Relaxed structures from a DFT study of interstitial H in amorphous In-Ga-Zn oxide (In:Ga:Zn = 2:1:2)

They can include metastable forms and reference structures, such as a clean host or a free molecule. Learned potentials proposed many of the starting structures, and made any amorphous part.

A periodic cell (Ga14HIn28O91Zn28, charge +1), relaxed in r2SCAN:
162
Lattice="12.7584 0 0 0 12.7584 0 0 0 12.7584" pbc="T T T"
O 0.541 9.991 0.04
O 3.088 8.39 0.13
O 3.718 1.779 0.169
Zn 12.317 2.092 0.201
Zn 4.351 10.113 0.168
In 0.514 5.539 0.326
Zn 4.489 6.951 0.254
O 9.114 0.465 0.415
In 8.21 5.415 0.491
Zn 10.251 10.575 0.497
O 10.766 8.509 0.596
In 5.76 2.662 0.708
Ga 0.722 11.711 0.659
O 9.495 3.854 0.938
In 7.3 9.267 1.117
O 6.107 11.082 1.108
O 1.397 2.619 1.251
O 11.71 11.713 1.309
O 8.114 7.236 1.449
Zn 12.573 8.87 1.473
O 0.896 7.169 1.683
O 11.435 1.842 1.905
O 1.834 12.617 1.852
In 9.108 1.931 1.963
O 4.118 6.539 2.017
O 7.05 1.881 2.136
O 4.386 3.425 2.085
O 3.651 10.182 2.081
O 12.376 4.826 2.15
O 9.052 10.031 2.152
In 3.126 1.637 2.289
In 2.7 8.174 2.278
Zn 10.458 4.477 2.506
In 9.83 8.056 2.521
Ga 11.368 0.14 2.643
Zn 0.146 3.059 2.687
O 1.05 9.887 2.842
Ga 4.728 5.053 2.875
Ga 2.315 11.199 2.868
O 6.589 5.221 3.102
O 6.247 8.851 3.098
In 5.359 10.884 3.096
Zn 7.015 7.068 3.19
O 4.425 0.168 3.287
Zn 12.495 6.568 3.256
O 11.684 8.504 3.323
O 9.7 0.31 3.447
Zn 8.703 11.351 3.427
O 10.44 6.107 3.5
Zn 6.197 1.079 3.656
O 9.367 3.262 3.774
O 6.963 11.986 3.988
O 12.522 12.387 3.998
Zn 7.553 4.033 4.334
O 8.55 7.797 4.286
O 3.073 8.123 4.329
In 12.28 10.232 4.332
O 3.061 2.1 4.395
O 12.576 2.648 4.548
O 3.943 5.076 4.537
O 2.48 11.512 4.644
O 0.673 6.222 4.92
O 10.254 10.72 4.941
O 6.33 2.543 5.015
Ga 3.286 0.365 5.077
Zn 2.68 6.408 5.068
Ga 9.607 6.458 5.128
O 4.889 10.25 5.147
Ga 0.184 0.931 5.224
Zn 6.022 8.636 5.151
Zn 0.421 4.355 5.458
Zn 9.803 12.528 5.506
In 10.41 2.944 5.565
In 4.328 3.354 5.582
Zn 9.235 9.199 5.585
In 2.883 9.711 5.608
O 8.299 5.315 5.732
O 0.67 9.494 5.964
In 6.362 11.541 6.015
O 10.623 7.723 6.089
O 7.449 9.704 6.09
O 4.739 0.206 6.245
O 1.678 0.662 6.203
O 11.29 0.904 6.226
Zn 12.704 7.538 6.167
O 11.424 4.578 6.29
O 8.117 0.028 6.449
O 1.983 3.912 6.548
Zn 7.347 1.981 6.591
O 5.594 7.643 6.94
O 2.377 6.813 6.999
O 8.994 2.813 7.07
O 5.65 4.345 7.068
In 6.973 5.962 7.269
Zn 1.867 2.123 7.444
O 3.862 2.434 7.636
Ga 2.074 5.197 7.84
H 9.557 5.517 7.833
O 2.988 9.742 7.756
O 8.335 7.515 7.904
Ga 11.715 0.543 8.049
Ga 4.776 0.827 7.976
Zn 10.481 7.821 8.062
O 12.517 7.958 8.137
In 7.026 9.134 8.119
In 0.75 9.867 8.061
Zn 11.649 4.671 8.173
In 3.777 7.709 8.239
O 6.059 11.165 8.169
O 6.548 1.299 8.349
O 0.23 1.833 8.401
O 12.409 11.662 8.481
In 8.131 12.289 8.499
Ga 4.762 3.81 8.572
O 10.095 5.841 8.57
O 8.761 10.328 8.631
O 10.071 0.622 8.909
Zn 9.57 2.62 8.855
O 3.59 5.192 8.93
O 0.649 5.005 8.994
O 3.711 0.079 9.243
In 4.224 10.794 9.306
O 7.322 5.502 9.366
O 5.12 8.842 9.465
O 11.063 3.555 9.622
Zn 0.436 6.874 9.605
Ga 8.712 6.712 9.801
O 2.381 7.43 9.942
O 10.23 8.064 10.053
O 1.195 10.102 10.051
In 0.162 2.84 10.242
O 5.397 3.279 10.173
In 6.937 1.873 10.398
O 7.634 8.19 10.447
O 7.923 12.641 10.547
In 9.211 9.828 10.557
In 12.64 11.66 10.612
O 8.874 2.585 10.732
Zn 6.242 4.927 10.821
Zn 3.124 5.8 10.755
O 2.1 2.369 10.868
Ga 5.908 8.038 10.939
In 9.888 0.6 11.183
O 4.997 6.425 11.204
In 3.226 0.43 11.317
O 11.894 1.157 11.297
O 10.695 11.244 11.263
Zn 10.267 4.061 11.392
O 4.082 11.218 11.372
O 9.431 5.888 11.53
O 0.062 7.028 11.547
In 1.584 8.7 11.533
Zn 10.873 7.395 11.787
O 1.314 12.499 11.865
O 6.101 1.12 12.114
O 12.25 3.903 12.082
O 2.434 4.944 12.333
O 8.355 10.37 12.357
Ga 2.46 3.115 12.514
O 6.546 4.417 12.647
In 7.305 12.261 12.645
O 5.724 8.596 12.665

A periodic cell (Ga14HIn28O91Zn28, charge +1), relaxed in HSE06:
162
Lattice="12.7584 0 0 0 12.7584 0 0 0 12.7584" pbc="T T T"
O 0.537 9.988 0.036
O 3.72 1.757 0.148
O 3.079 8.402 0.141
Zn 12.263 2.14 0.219
Zn 4.349 10.13 0.166
In 0.52 5.538 0.325
Zn 4.494 6.984 0.267
O 9.108 0.487 0.418
In 8.236 5.417 0.468
Zn 10.251 10.564 0.5
O 10.767 8.506 0.603
Ga 0.707 11.711 0.642
In 5.782 2.677 0.711
O 9.474 3.862 0.983
In 7.296 9.272 1.114
O 6.119 11.091 1.109
O 1.414 2.611 1.269
O 11.705 11.721 1.305
O 8.121 7.23 1.431
Zn 12.577 8.864 1.475
O 0.903 7.166 1.685
O 1.846 12.599 1.815
O 11.425 1.854 1.927
In 9.1 1.943 1.975
O 4.382 3.429 2.046
O 4.107 6.54 2.022
O 12.378 4.827 2.142
O 9.039 10.021 2.149
O 3.657 10.178 2.087
O 7.051 1.901 2.151
In 3.146 1.627 2.272
In 2.699 8.174 2.283
Zn 10.46 4.478 2.53
In 9.83 8.06 2.518
Ga 11.361 0.146 2.637
Zn 0.162 3.066 2.692
O 1.046 9.897 2.839
Ga 4.706 5.047 2.872
Ga 2.317 11.199 2.855
O 6.554 5.224 3.144
O 6.248 8.852 3.088
In 5.361 10.882 3.09
Zn 7.019 7.062 3.16
O 4.428 0.162 3.267
Zn 12.499 6.567 3.257
O 11.676 8.512 3.324
O 9.696 0.309 3.44
Zn 8.699 11.356 3.414
O 10.437 6.12 3.505
Zn 6.195 1.079 3.657
O 9.37 3.261 3.801
O 6.955 11.978 3.991
O 12.514 12.391 3.99
O 8.546 7.803 4.27
O 3.047 8.138 4.332
In 12.283 10.238 4.32
O 3.106 2.095 4.379
Zn 7.549 4.04 4.355
O 3.9 5.049 4.521
O 12.584 2.65 4.551
O 2.494 11.516 4.628
O 0.669 6.23 4.931
O 10.264 10.722 4.93
O 6.329 2.538 5.033
Ga 3.298 0.367 5.066
Zn 2.682 6.418 5.078
Ga 9.589 6.471 5.122
Zn 6.035 8.652 5.146
O 4.891 10.252 5.14
Ga 0.182 0.931 5.214
Zn 0.428 4.359 5.475
Zn 9.814 12.525 5.508
In 10.424 2.947 5.569
In 4.342 3.358 5.578
Zn 9.239 9.207 5.567
In 2.884 9.728 5.6
O 8.289 5.341 5.75
O 0.669 9.513 5.955
In 6.362 11.535 6.012
Zn 12.675 7.556 6.149
O 10.6 7.726 6.096
O 7.455 9.71 6.091
O 4.743 0.189 6.243
O 1.685 0.673 6.173
O 11.304 0.897 6.231
O 11.429 4.562 6.297
O 8.121 -0.001 6.46
Zn 7.362 1.95 6.591
O 1.977 3.911 6.571
O 2.428 6.801 7.016
O 5.603 7.656 6.959
O 9.009 2.787 7.051
O 5.629 4.38 7.064
In 6.968 5.973 7.288
Zn 1.871 2.115 7.434
O 3.884 2.427 7.616
O 2.987 9.756 7.752
Ga 2.09 5.196 7.855
H 9.556 5.53 7.852
O 8.324 7.525 7.933
Ga 4.785 0.823 7.967
In 0.752 9.859 8.045
Ga 11.729 0.522 8.051
Zn 10.481 7.821 8.074
O 12.516 7.967 8.121
In 7.022 9.139 8.103
Zn 11.662 4.693 8.176
In 3.779 7.742 8.244
O 6.055 11.157 8.158
O 6.555 1.281 8.355
O 0.254 1.788 8.425
O 12.414 11.639 8.481
In 8.132 12.284 8.507
Ga 4.767 3.801 8.562
O 10.095 5.848 8.584
O 8.727 10.328 8.66
Zn 9.588 2.588 8.836
O 10.083 0.596 8.906
O 0.651 5.04 8.981
O 3.58 5.144 8.96
O 3.731 0.08 9.245
In 4.25 10.807 9.306
O 7.319 5.518 9.369
O 5.13 8.854 9.469
O 11.084 3.534 9.588
Zn 0.461 6.897 9.596
Ga 8.705 6.724 9.807
O 2.406 7.433 9.949
O 1.13 10.025 10.045
O 5.434 3.275 10.148
O 10.22 8.081 10.063
In 0.144 2.79 10.256
In 6.948 1.868 10.399
O 7.638 8.176 10.494
O 7.925 12.644 10.549
In 9.183 9.822 10.57
In 12.611 11.579 10.604
O 8.881 2.577 10.706
Zn 6.233 4.929 10.822
Zn 3.131 5.793 10.762
O 2.072 2.35 10.89
Ga 5.906 8.039 10.942
In 9.882 0.598 11.188
O 4.999 6.433 11.222
In 3.169 0.421 11.302
O 11.857 1.185 11.333
Zn 10.277 4.073 11.326
O 10.677 11.238 11.257
O 4.039 11.221 11.361
O 9.447 5.882 11.523
In 1.585 8.688 11.547
O 0.076 7.03 11.553
Zn 10.888 7.407 11.779
O 1.267 12.466 11.819
O 6.153 1.15 12.136
O 12.244 3.921 12.069
O 2.419 4.926 12.333
O 8.35 10.381 12.363
Ga 2.459 3.101 12.525
O 6.574 4.421 12.646
O 5.721 8.617 12.661
In 7.316 12.273 12.657

A periodic cell (Ga14In28O91Zn28), relaxed in r2SCAN:
161
Lattice="12.7584 0 0 0 12.7584 0 0 0 12.7584" pbc="T T T"
O 3.702 1.804 0.129
O 3.125 8.377 0.102
Zn 11.206 2.901 0.201
Zn 4.509 6.891 0.221
Zn 4.392 10.108 0.153
In 0.531 5.655 0.29
In 8.337 5.367 0.436
O 9.073 0.442 0.466
Zn 10.207 10.601 0.549
Ga 0.623 11.863 0.534
In 5.767 2.641 0.654
O 10.81 8.597 0.676
O 9.541 3.765 1.033
O 6.095 10.999 1.115
In 7.316 9.18 1.152
O 11.687 11.722 1.322
Zn 12.609 8.962 1.414
O 1.603 2.824 1.465
O 8.196 7.162 1.497
O 0.892 7.228 1.663
O 1.863 12.632 1.682
O 11.34 1.935 1.969
O 4.102 6.49 1.98
O 6.974 1.759 2.108
In 9.013 1.851 2.083
O 4.497 3.395 2.109
O 12.318 4.835 2.058
O 3.654 10.153 2.068
In 2.73 8.154 2.234
O 9.027 9.992 2.218
In 3.175 1.674 2.294
Ga 11.353 0.203 2.607
Zn 0.13 3.052 2.62
Zn 10.43 4.445 2.643
In 9.87 8.046 2.6
O 1.016 9.945 2.724
Ga 2.307 11.235 2.745
Ga 4.748 5.04 2.875
O 6.588 5.204 3.15
O 6.276 8.774 3.115
In 5.362 10.822 3.1
Zn 12.506 6.566 3.221
O 4.388 0.124 3.257
Zn 7.132 7.007 3.264
O 11.727 8.493 3.372
O 9.698 0.265 3.485
Zn 8.695 11.298 3.51
O 10.49 6.089 3.559
Zn 6.133 1.033 3.666
O 9.286 3.217 3.815
O 6.933 11.948 4.005
O 12.525 12.439 3.95
O 3.042 8.085 4.273
In 12.291 10.276 4.277
O 3.076 2.076 4.412
Zn 7.505 4.018 4.391
O 8.627 7.726 4.375
O 3.931 5.04 4.528
O 2.451 11.495 4.547
O 12.499 2.669 4.553
O 0.67 6.211 4.899
O 6.288 2.498 5.013
Zn 2.67 6.375 5.029
O 10.267 10.691 4.975
Ga 3.244 0.334 5.055
O 4.902 10.177 5.124
Ga 0.159 0.952 5.216
Zn 6.083 8.58 5.17
Ga 9.726 6.345 5.253
Zn 0.339 4.375 5.446
In 2.885 9.696 5.516
In 10.377 2.903 5.572
In 4.32 3.332 5.592
Zn 9.815 12.492 5.55
O 8.288 5.28 5.72
Zn 9.287 9.133 5.665
O 0.696 9.504 5.876
In 6.336 11.481 6.038
O 11.233 4.719 6.122
Zn 12.71 7.574 6.12
O 7.473 9.674 6.089
O 4.687 0.13 6.228
O 1.648 0.639 6.191
O 10.68 7.691 6.17
O 11.307 0.87 6.273
O 8.092 -0.001 6.425
Zn 7.307 1.929 6.571
O 1.865 3.853 6.557
O 2.428 6.772 6.948
O 8.959 2.737 7.042
O 5.675 7.601 6.998
O 5.673 4.314 7.092
In 7.086 5.892 7.321
Zn 1.808 2.083 7.488
O 3.832 2.405 7.615
O 3.028 9.712 7.648
Ga 2.014 5.185 7.808
Ga 4.705 0.77 7.947
O 8.457 7.483 7.887
Zn 11.475 4.809 8.012
In 0.846 9.861 7.973
Ga 11.722 0.414 8.093
O 12.611 8.02 8.114
In 7.053 9.09 8.128
In 3.79 7.681 8.204
Zn 10.6 7.842 8.172
O 6.005 11.104 8.174
O 6.484 1.222 8.317
O 8.76 10.352 8.542
O 12.319 11.469 8.476
In 8.102 12.289 8.476
O 0.315 1.562 8.579
Ga 4.733 3.778 8.567
Zn 9.499 2.557 8.842
O 0.529 5.075 8.847
O 10.071 0.547 8.918
O 3.529 5.122 8.903
O 10.444 6.041 9.092
O 3.655 0.063 9.244
In 4.118 10.762 9.337
O 11.104 3.457 9.366
O 7.407 5.542 9.409
O 5.005 8.832 9.512
Zn 0.394 6.858 9.59
Ga 8.777 6.825 9.756
O 2.389 7.378 9.905
O 1.494 10.132 9.94
O 10.257 8.384 10.114
O 5.388 3.272 10.168
O 7.572 8.297 10.288
In 6.832 1.757 10.362
In 0.042 2.68 10.35
In 9.105 10.037 10.53
O 8.719 2.475 10.601
In 12.632 11.296 10.598
O 7.906 12.462 10.564
Zn 10.666 4.841 10.695
Zn 3.133 5.754 10.719
Zn 6.323 4.876 10.812
O 2.029 2.429 10.917
Ga 5.896 8.006 10.906
In 9.826 0.631 11.194
O 5.028 6.367 11.177
In 3.077 0.453 11.305
O 10.682 11.328 11.292
O 3.967 11.241 11.413
O 0.077 7.18 11.524
In 1.678 8.707 11.466
O 11.583 1.563 11.644
O 9.435 6.113 11.576
O 1.068 12.626 11.673
Zn 10.896 7.65 11.775
O 12.168 4.271 11.889
O 6.075 1.047 12.115
O 2.432 4.982 12.33
O 8.364 10.335 12.427
Ga 2.401 3.145 12.574
O 6.637 4.385 12.646
O 0.51 10.103 12.595
O 5.762 8.534 12.651
In 7.29 12.227 12.704

A periodic cell (Ga14HIn28O91Zn28, charge -1), relaxed in r2SCAN:
162
Lattice="12.7584 0 0 0 12.7584 0 0 0 12.7584" pbc="T T T"
O 3.619 1.694 0.039
O 3.142 8.341 0.093
Zn 4.379 10.124 0.12
Zn 11.262 2.951 0.243
Zn 4.562 6.905 0.169
In 0.619 5.635 0.34
In 8.447 5.396 0.366
Ga 0.546 11.83 0.42
O 9.055 0.458 0.527
Zn 10.173 10.648 0.555
O 10.773 8.619 0.666
In 5.864 2.761 0.763
O 6.052 11.044 1.042
O 9.589 3.797 1.051
In 7.313 9.225 1.063
O 11.684 11.697 1.341
O 1.556 2.81 1.391
O 8.182 7.185 1.398
Zn 12.574 8.925 1.417
O 1.809 12.566 1.584
O 0.897 7.209 1.69
O 4.148 6.486 1.94
O 11.365 1.921 1.971
O 4.37 3.401 1.995
O 3.633 10.144 2.028
In 9.07 1.86 2.122
O 12.313 4.838 2.119
In 3.137 1.599 2.171
In 2.747 8.13 2.213
O 9.002 10.027 2.187
O 7.043 2.038 2.318
Ga 11.403 0.196 2.626
Zn 0.163 3.044 2.644
In 9.796 8.084 2.595
Zn 10.436 4.455 2.709
O 0.997 9.886 2.712
Ga 2.248 11.194 2.683
Ga 4.666 4.991 2.859
O 6.241 8.801 2.865
Zn 6.961 6.938 2.992
In 5.329 10.893 3.03
O 6.515 5.126 3.05
O 4.432 0.155 3.152
Zn 12.447 6.561 3.255
O 11.68 8.475 3.351
O 9.746 0.273 3.505
O 10.34 6.15 3.528
Zn 8.755 11.305 3.529
Zn 6.139 1.051 3.714
O 9.331 3.22 3.863
O 6.96 11.943 3.959
O 12.585 12.412 3.953
O 3.035 8.028 4.243
O 2.957 2.011 4.296
Zn 7.463 3.947 4.266
O 8.343 7.738 4.284
In 12.297 10.245 4.27
O 12.539 2.626 4.537
O 3.892 4.968 4.524
O 2.569 11.418 4.475
Zn 6.73 8.848 4.767
O 0.666 6.134 4.89
O 10.274 10.71 4.933
Ga 3.212 0.31 5
O 6.185 2.546 5.012
Zn 2.657 6.342 5.039
O 5.086 10.085 5.06
Ga 0.16 0.939 5.235
Ga 9.483 6.481 5.179
Zn 0.4 4.277 5.478
In 3.036 9.635 5.476
In 4.153 3.227 5.6
Zn 9.792 12.509 5.572
In 10.331 2.896 5.67
O 8.214 5.231 5.663
O 0.745 9.462 5.814
In 6.36 11.524 6.016
O 4.71 0.209 6.076
Zn 12.654 7.5 6.071
O 10.65 7.577 6.081
O 1.653 0.552 6.188
O 11.369 4.56 6.235
Zn 9.607 9.357 6.215
O 7.621 9.737 6.215
O 11.294 0.864 6.283
O 8.099 12.722 6.461
O 1.972 3.744 6.553
Zn 7.059 2.373 6.759
O 2.506 6.668 6.964
O 8.883 2.767 7.122
O 5.749 4.073 7.184
In 7.043 5.75 7.322
O 5.668 7.394 7.284
Zn 1.88 1.907 7.584
O 3.849 2.237 7.634
O 3.068 9.641 7.607
H 10.41 9.675 7.648
Ga 2.057 5.092 7.805
Ga 4.773 0.507 7.939
O 8.417 7.347 7.88
In 0.869 9.855 7.882
O 0.002 7.941 8.033
Ga 11.699 0.396 8.119
Zn 11.472 4.985 8.052
In 7.002 8.913 8.088
O 5.68 11.505 8.102
In 3.822 7.632 8.255
Zn 10.785 8.165 8.284
O 6.452 1.336 8.386
O 12.334 11.457 8.445
O 0.234 1.639 8.52
In 8.028 12.429 8.512
Ga 4.694 3.582 8.624
O 8.248 10.412 8.812
O 10.053 0.587 8.949
Zn 9.462 2.653 8.916
O 0.574 5.033 8.865
O 3.54 4.976 8.922
O 3.451 0.04 9.176
O 10.606 6.37 9.176
In 3.979 10.745 9.341
O 11.033 3.642 9.403
O 7.548 5.258 9.377
O 5.177 8.947 9.49
Zn 0.503 6.848 9.566
Ga 8.773 6.624 9.65
O 2.503 7.339 9.923
O 1.494 10.047 9.876
O 10.975 9.008 10.226
In 12.751 2.751 10.29
O 5.318 3.276 10.289
O 7.797 8.104 10.394
In 6.811 1.825 10.458
In 9.167 9.998 10.549
In 12.415 10.945 10.549
O 7.836 12.624 10.601
O 8.708 2.551 10.676
Zn 3.208 5.677 10.709
Zn 6.336 4.869 10.799
Zn 10.818 4.978 10.776
O 1.958 2.423 10.856
Ga 6.023 8.031 10.867
O 5.108 6.402 11.097
In 2.86 0.403 11.218
In 9.81 0.719 11.24
O 3.845 11.219 11.397
O 10.575 11.464 11.369
O 9.555 6.21 11.545
O 0.173 7.129 11.515
In 1.719 8.688 11.453
O 0.875 12.49 11.511
O 11.559 1.678 11.629
Zn 11.031 7.756 11.728
O 12.251 4.306 11.93
O 6.158 1.18 12.287
O 2.504 4.948 12.327
O 8.326 10.363 12.381
Ga 2.411 3.103 12.515
O 5.76 8.573 12.575
O 0.466 10.024 12.567
O 6.688 4.481 12.654
In 7.289 12.258 12.687

A periodic cell (Ga14HIn28O91Zn28, charge -1), relaxed in HSE06:
162
Lattice="12.7584 0 0 0 12.7584 0 0 0 12.7584" pbc="T T T"
O 3.13 8.351 0.098
Zn 4.37 10.13 0.113
Zn 4.566 6.938 0.174
Zn 11.254 2.961 0.251
In 0.642 5.622 0.336
In 8.517 5.429 0.357
Ga 0.534 11.81 0.413
O 9.027 0.479 0.542
Zn 10.167 10.633 0.555
O 10.775 8.62 0.677
In 6.02 2.851 0.839
O 6.043 11.052 1.035
O 9.596 3.812 1.073
In 7.304 9.234 1.064
O 11.674 11.697 1.336
O 1.6 2.796 1.391
O 8.194 7.196 1.389
Zn 12.581 8.916 1.426
O 1.789 12.543 1.58
O 0.908 7.197 1.683
O 4.4 3.393 1.932
O 4.123 6.478 1.932
O 11.375 1.912 1.977
O 3.628 10.143 2.03
In 3.184 1.574 2.118
In 9.111 1.859 2.148
O 12.338 4.827 2.118
In 2.747 8.131 2.215
O 8.989 10.015 2.188
O 7.109 2.115 2.423
Ga 11.413 0.186 2.627
Zn 0.2 3.027 2.631
In 9.797 8.091 2.594
Zn 10.468 4.446 2.732
O 0.992 9.884 2.729
Ga 2.24 11.187 2.682
Ga 4.638 4.978 2.84
O 6.233 8.802 2.85
Zn 6.969 6.927 2.966
In 5.322 10.899 3.023
O 4.463 0.156 3.11
O 6.482 5.122 3.05
Zn 12.456 6.556 3.249
O 11.675 8.475 3.355
O 9.757 0.265 3.504
O 10.332 6.158 3.513
Zn 8.76 11.305 3.523
Zn 6.141 1.051 3.738
O 9.363 3.221 3.888
O 6.957 11.933 3.96
O 12.573 12.401 3.965
Zn 7.454 3.926 4.243
O 3.022 8.05 4.243
O 3.009 2.002 4.262
O 8.33 7.734 4.263
In 12.294 10.239 4.273
O 12.572 2.622 4.522
O 3.859 4.948 4.498
O 2.593 11.43 4.463
Zn 6.721 8.852 4.748
O 0.664 6.141 4.898
O 10.279 10.705 4.929
Ga 3.211 0.321 4.998
O 6.168 2.551 5.042
Zn 2.66 6.357 5.038
O 5.081 10.093 5.051
Ga 0.149 0.943 5.227
Ga 9.464 6.484 5.157
Zn 0.403 4.274 5.472
In 3.035 9.654 5.474
In 4.146 3.229 5.588
Zn 9.797 12.5 5.581
In 10.314 2.901 5.699
O 8.199 5.242 5.661
O 0.752 9.495 5.815
In 6.364 11.517 6.011
O 4.708 0.194 6.068
Zn 12.631 7.511 6.061
O 10.627 7.575 6.067
O 1.653 0.576 6.165
O 11.379 4.531 6.241
Zn 9.598 9.354 6.204
O 7.604 9.723 6.213
O 11.286 0.878 6.282
O 8.106 12.674 6.483
O 1.978 3.751 6.556
Zn 7.038 2.423 6.8
O 2.552 6.669 6.967
O 8.877 2.761 7.138
O 5.752 4.091 7.202
In 7.052 5.756 7.334
O 5.675 7.387 7.311
Zn 1.866 1.92 7.572
O 3.855 2.241 7.618
O 3.067 9.659 7.615
H 10.365 9.685 7.663
Ga 2.072 5.102 7.8
Ga 4.774 0.517 7.923
O 8.415 7.351 7.899
In 0.859 9.87 7.877
O 12.75 7.965 8.01
Ga 11.679 0.39 8.118
Zn 11.492 4.976 8.054
In 7.015 8.905 8.08
O 5.686 11.517 8.086
In 3.83 7.657 8.254
Zn 10.777 8.165 8.285
O 6.443 1.334 8.406
O 12.314 11.455 8.436
O 0.221 1.619 8.522
In 8.009 12.429 8.529
Ga 4.692 3.578 8.623
O 0.58 5.088 8.83
Zn 9.468 2.652 8.937
O 3.525 4.947 8.935
O 8.201 10.416 8.851
O 10.037 0.576 8.957
O 3.469 0.028 9.168
O 10.604 6.363 9.166
In 4.048 10.757 9.318
O 11.053 3.633 9.41
O 7.559 5.266 9.38
Zn 0.535 6.888 9.543
O 5.204 8.951 9.482
Ga 8.784 6.621 9.66
O 2.528 7.356 9.922
O 1.389 9.996 9.881
O 10.939 9.013 10.236
In 12.716 2.686 10.31
O 5.333 3.284 10.281
O 7.808 8.085 10.425
In 6.782 1.817 10.489
In 12.364 10.924 10.539
In 9.134 9.983 10.566
O 7.78 12.628 10.62
O 8.681 2.518 10.674
Zn 3.213 5.681 10.708
O 1.917 2.395 10.837
Zn 6.339 4.876 10.799
Zn 10.896 5.015 10.755
Ga 6.031 8.028 10.865
O 5.112 6.409 11.105
In 2.806 0.362 11.184
In 9.773 0.709 11.251
O 3.802 11.178 11.358
O 10.542 11.461 11.36
O 9.602 6.216 11.541
O 0.189 7.123 11.51
In 1.716 8.695 11.459
O 0.834 12.459 11.496
O 11.511 1.671 11.645
Zn 11.054 7.768 11.734
O 12.266 4.295 11.943
O 2.493 4.911 12.307
O 6.204 1.257 12.372
O 8.311 10.377 12.392
Ga 2.412 3.061 12.489
O 5.763 8.586 12.566
O 0.46 10.01 12.577
O 3.558 1.608 12.745
O 6.762 4.531 12.651
In 7.273 12.276 12.706

A periodic cell (Ga14HIn28O91Zn28, charge +1), relaxed in r2SCAN:
162
Lattice="12.7584 0 0 0 12.7584 0 0 0 12.7584" pbc="T T T"
O 3.695 1.792 0.107
Zn 12.374 2.057 0.13
O 3.159 8.389 0.099
O 0.61 9.968 0.08
Zn 4.404 10.079 0.143
Zn 4.556 6.953 0.197
In 0.537 5.549 0.336
O 9.091 0.438 0.394
Zn 10.26 10.537 0.51
In 5.744 2.621 0.665
In 8.106 5.369 0.65
O 10.828 8.523 0.693
Ga 0.72 11.692 0.672
O 9.501 3.848 0.915
In 7.33 9.211 1.143
O 6.11 11.008 1.085
O 1.39 2.618 1.226
O 11.71 11.679 1.309
O 8.177 7.231 1.503
Zn 12.631 8.869 1.534
O 0.947 7.158 1.713
O 11.449 1.812 1.839
O 1.836 12.612 1.85
In 9.113 1.901 1.935
O 4.162 6.519 1.955
O 7.052 1.924 2.128
O 4.401 3.397 2.069
O 12.383 4.828 2.133
O 3.66 10.161 2.073
O 9.057 10.006 2.168
In 3.113 1.632 2.252
In 2.759 8.147 2.259
Zn 10.465 4.486 2.502
Ga 11.36 0.13 2.619
In 9.88 8.047 2.608
Zn 0.115 3.045 2.661
Ga 4.772 5.039 2.815
O 6.665 5.2 2.926
O 1.052 9.908 2.873
Ga 2.335 11.196 2.86
O 6.264 8.803 3.116
In 5.368 10.858 3.083
O 4.414 0.162 3.244
Zn 12.525 6.551 3.276
Zn 7.119 7.043 3.276
O 9.69 0.283 3.416
O 11.733 8.486 3.402
Zn 8.703 11.308 3.461
Zn 6.179 1.07 3.615
O 10.492 6.077 3.56
O 9.373 3.226 3.716
O 6.951 11.982 3.959
O 12.499 12.413 3.996
Zn 7.544 3.978 4.223
O 3.09 8.095 4.318
O 3.034 2.099 4.365
O 8.636 7.749 4.353
In 12.273 10.261 4.355
O 12.512 2.697 4.544
O 4.037 5.09 4.505
O 2.475 11.517 4.638
O 0.699 6.231 4.945
O 6.306 2.537 4.983
O 10.229 10.696 4.97
Ga 3.243 0.375 5.065
Zn 2.711 6.371 5.06
O 4.876 10.24 5.122
Ga 0.129 0.976 5.211
Zn 6.002 8.619 5.162
Ga 9.7 6.38 5.251
Zn 0.31 4.398 5.493
Zn 9.786 12.522 5.486
In 10.329 2.982 5.563
In 4.3 3.339 5.551
O 8.255 5.237 5.608
In 2.878 9.702 5.577
Zn 9.236 9.137 5.688
O 0.693 9.548 5.978
In 6.334 11.546 5.992
O 7.418 9.733 6.061
O 4.706 0.199 6.221
O 1.626 0.68 6.181
O 11.234 0.937 6.205
O 11.253 4.713 6.227
Zn 12.747 7.6 6.154
O 10.704 7.73 6.207
O 8.09 0.033 6.418
O 1.92 3.927 6.512
Zn 7.308 1.972 6.57
O 2.411 6.789 6.988
O 5.569 7.613 6.95
O 8.941 2.808 7.082
O 5.561 4.286 7.092
In 6.945 5.816 7.192
O 8.232 7.498 7.286
Zn 1.794 2.147 7.419
O 3.788 2.396 7.611
H 8.977 6.986 7.726
O 3.022 9.768 7.739
Ga 1.983 5.199 7.823
Ga 11.659 0.594 8.03
Ga 4.732 0.811 7.952
In 7.015 9.095 8.075
In 0.834 9.979 8.068
Zn 11.288 4.899 8.153
In 3.774 7.728 8.219
O 12.732 8.032 8.177
O 6.064 11.159 8.158
O 6.506 1.272 8.328
O 0.126 1.934 8.348
Zn 10.811 7.943 8.27
O 12.408 11.732 8.465
In 8.115 12.26 8.454
Ga 4.648 3.754 8.591
O 9.954 6.213 8.574
O 8.778 10.284 8.553
O 10.017 0.643 8.889
Zn 9.505 2.663 8.877
O 0.479 5.048 8.891
O 3.453 5.09 8.965
O 3.689 0.066 9.239
O 7.353 5.529 9.32
In 4.25 10.794 9.318
O 5.133 8.846 9.456
O 10.912 3.728 9.641
Zn 0.496 6.855 9.653
Ga 8.811 6.566 9.986
O 2.428 7.451 9.952
O 1.248 10.22 10.07
In 0.073 3.004 10.153
O 5.378 3.244 10.159
O 7.678 8.143 10.152
O 10.35 8.22 10.189
In 6.89 1.798 10.379
In 9.22 9.907 10.514
O 7.912 12.56 10.519
In 12.626 11.762 10.589
O 8.807 2.554 10.748
O 2 2.389 10.819
Zn 6.283 4.874 10.759
Zn 3.153 5.811 10.764
Ga 5.993 7.983 10.849
O 5.051 6.393 11.143
In 9.86 0.611 11.166
O 11.857 1.225 11.196
In 3.177 0.422 11.296
O 10.701 11.296 11.266
O 4.058 11.213 11.379
Zn 10.219 4.043 11.532
In 1.64 8.759 11.513
O 0.118 7.054 11.575
O 9.401 5.912 11.665
Zn 10.946 7.475 11.866
O 1.258 12.568 11.906
O 6.085 1.045 12.11
O 12.246 3.923 12.074
O 2.441 4.945 12.325
O 8.374 10.304 12.348
Ga 2.419 3.113 12.454
O 6.546 4.364 12.593
O 5.838 8.54 12.578
In 7.309 12.193 12.623
